Relaxed surfaces of NaCuZnSiS4 (I-4)

Miller indices refer to the conventional cell with roughly a = 5.8 Å, c = 9.2 Å. A slab's termination, or an adsorbate's site, needn't be the most stable one. Unless it was free, the lattice is the bulk crystal's, which may come from another functional.

A (101) slab (3 Cu, 3 Na, 12 S, 3 Si and 3 Zn atoms), relaxed in r2SCAN with the first 8 atoms held:
24
Lattice="5.7879 0 0 -2.894 5.5429 0 0 0 28.8614" pbc="T T F"
Na 2.894 2.521 12.346
S 1.233 0.584 13.13
Cu 0 4.537 13.581
S -1.214 2.714 14.412
Si 0 1.01 14.815
S 1.661 4.859 15.201
Zn 2.894 3.026 16.049
S 1.214 1.426 16.515
Na 5.214 0.73 7.905
S 1.248 3.655 8.087
Cu 2.554 2.187 9.21
S 1.594 0.136 9.406
Si 0.036 4.03 9.776
S 4.579 2.294 10.159
Zn -0.002 0.435 11.194
S 1.152 4.431 11.543
Na 0.041 5.041 17.328
S 4.085 3.133 18.023
Cu 0.013 1.622 18.582
S 1.736 5.31 19.383
Si 2.928 3.555 19.818
S 1.565 1.975 20.242
Zn -0.271 5.501 20.5
S -1.508 3.845 21.377

A (100) slab (4 Cu, 4 Na, 16 S, 4 Si and 4 Zn atoms), relaxed in r2SCAN:
32
Lattice="5.7879 0 0 0 9.4548 0 0 0 25.9677" pbc="T T F"
S 1.682 1.119 7.442
S 4.205 8.117 7.402
Na 2.613 5.887 8.291
Si 2.997 9.367 8.548
Zn 0.367 1.853 9.097
Cu 5.516 7.519 9.117
S 4.165 1.121 9.949
S 1.728 8.137 9.879
S 1.393 3.664 10.193
S 4.512 5.868 10.33
Cu 2.88 2.37 11.417
Si 0.046 4.685 11.518
Zn 2.867 6.996 11.591
Na 0 9.197 11.711
S 4.652 3.336 12.645
S 1.16 5.953 12.827
S 1.734 1.226 13.141
S 4.03 8.064 13.322
Na 2.893 4.47 14.256
Zn 0.027 2.268 14.377
Si 2.848 9.412 14.449
Cu 0.014 7.098 14.551
S 4.17 1.14 15.638
S 1.501 8.391 15.775
S 4.517 5.848 16.019
S 1.166 3.409 16.088
Cu 3.166 2.792 16.851
Zn 2.527 6.581 16.871
Si 5.685 4.639 17.419
Na 0.281 1.159 17.677
S 1.212 5.846 18.526
S 4.477 3.389 18.566

A (101) slab (6 Cu, 6 Na, 24 S, 6 Si and 6 Zn atoms), relaxed in r2SCAN with the first 18 atoms held:
48
Lattice="5.7879 0 0 0 11.0857 0 0 0 29.6292" pbc="T T F"
Na 2.894 2.521 12.346
Na 0 8.064 12.346
S 1.233 0.584 13.13
S 4.127 6.127 13.13
Cu 0 4.537 13.581
Cu 2.894 10.08 13.581
S 4.574 2.714 14.412
S 1.68 8.257 14.412
Si 0 1.01 14.815
Si 2.894 6.553 14.815
S 1.661 4.859 15.201
S 4.555 10.402 15.201
Zn 2.894 3.026 16.049
Zn 0 8.569 16.049
S 1.214 1.426 16.515
S 4.108 6.969 16.515
Na 0 5.042 17.283
Na 2.894 10.585 17.283
Na 5.438 1.014 7.826
S 1.278 3.573 8.175
S 4.323 9.367 8.258
Cu 5.495 7.673 9.191
Cu 2.589 2.156 9.298
S 4.509 5.646 9.338
S 1.639 0.114 9.495
Si 0.052 4.033 9.787
Si 2.981 9.546 9.822
S 1.71 7.858 10.226
S 4.586 2.304 10.273
Zn 2.883 5.963 10.938
Zn 5.751 0.398 11.08
S 1.186 4.455 11.587
S 4.071 9.975 11.646
S 4.08 3.134 18.122
S 1.177 8.678 18.194
Cu 0.001 1.619 18.452
Cu 2.921 7.146 18.51
S 4.552 10.814 19.444
S 1.701 5.29 19.464
Si 2.892 3.536 19.833
Si 5.726 9.019 19.89
S 1.574 1.884 20.202
S 4.366 7.454 20.346
Zn 2.483 10.838 20.359
Zn 5.477 5.453 20.527
S 4.186 3.829 21.497
S 1.128 9.536 21.578
Na 5.306 1.203 21.749

A (312) slab (6 Cu, 6 Na, 24 S, 6 Si and 6 Zn atoms), relaxed in r2SCAN with the first 18 atoms held:
48
Lattice="6.2529 0 0 1.7907 14.8387 0 0 0 26.9585" pbc="T T F"
S 4.662 5.966 11.372
S 5.418 9.367 11.53
Na 3.574 0.323 12.531
Cu 4.022 4.033 12.531
Si 4.469 7.743 12.531
Zn 4.917 11.452 12.531
S 2.721 12.314 12.721
S 2.397 8.163 12.792
S 1.088 1.127 13.078
S 1.844 4.528 13.237
Si 0.895 2.904 14.237
Zn 1.343 6.614 14.237
Na 1.791 10.323 14.237
Cu 2.238 14.033 14.237
S 5.4 7.475 14.428
S 5.076 3.324 14.499
S 5.558 11.127 14.785
S 6.313 14.529 14.944
Na 0.305 0.928 7.591
S 4.174 4.157 7.736
S 3.665 0.714 7.895
Cu 6.129 3.735 8.415
Si 3.555 2.553 8.939
Na 4.951 10.84 9.295
S 1.505 3.051 9.586
S 2.094 10.793 9.605
Cu 4.872 14.213 9.58
S 2.623 14.25 9.805
Na 1.331 5.704 10.837
Si 1.83 12.519 10.783
Zn 0.333 1.486 10.92
S 4.414 2.349 10.93
S 5.961 12.926 11.023
Cu 1.411 9.417 11.243
Zn 3.699 1.722 15.421
Na 4.241 5.431 15.937
Cu 4.995 9.191 15.885
Si 5.347 12.903 16.002
S 1.763 2.55 16.135
S 3.321 13.52 16.242
S 1.737 6.347 16.518
S 2.855 9.721 16.763
Zn 2.015 11.881 17.109
Si 1.735 8.099 17.666
S 6.139 9.139 17.913
S 6.263 12.567 17.854
Zn 4.444 8.217 18.833
S 2.544 7.595 19.584

A (112) slab (4 Cu, 4 Na, 16 S, 4 Si and 4 Zn atoms), relaxed in r2SCAN with the first 12 atoms held:
32
Lattice="6.2529 0 0 0 8.1853 0 0 0 27.0478" pbc="T T F"
Na 0.895 0 11.328
Cu 4.022 2.046 11.328
Si 0.895 4.093 11.328
Zn 4.022 6.139 11.328
S 0.702 4.106 13.449
S 3.539 1.73 13.598
S 3.521 6.455 13.619
S 0.289 8.172 13.927
Si 4.469 0 14.422
Zn 1.343 2.046 14.422
Na 4.469 4.093 14.422
Cu 1.343 6.139 14.422
S 2.713 1.797 7.542
S 2.671 6.41 7.536
S 5.606 8.175 7.51
Si 3.573 8.154 8.24
Na 4.029 4.153 8.305
Zn 0.714 1.506 8.495
Cu 0.692 6.701 8.532
S 3.453 0.022 10.396
S 6.179 5.789 10.444
S 6.155 2.391 10.47
S 2.963 4.077 10.837
S 4.253 8.182 16.584
S 1.039 2.337 16.69
S 1.075 5.924 16.671
Cu 5.077 2.15 16.933
Zn 5.09 6.009 16.991
S 3.94 4.07 17.138
Si 1.789 4.13 17.719
Na 1.799 0.072 18.042
S 1.383 4.125 19.658
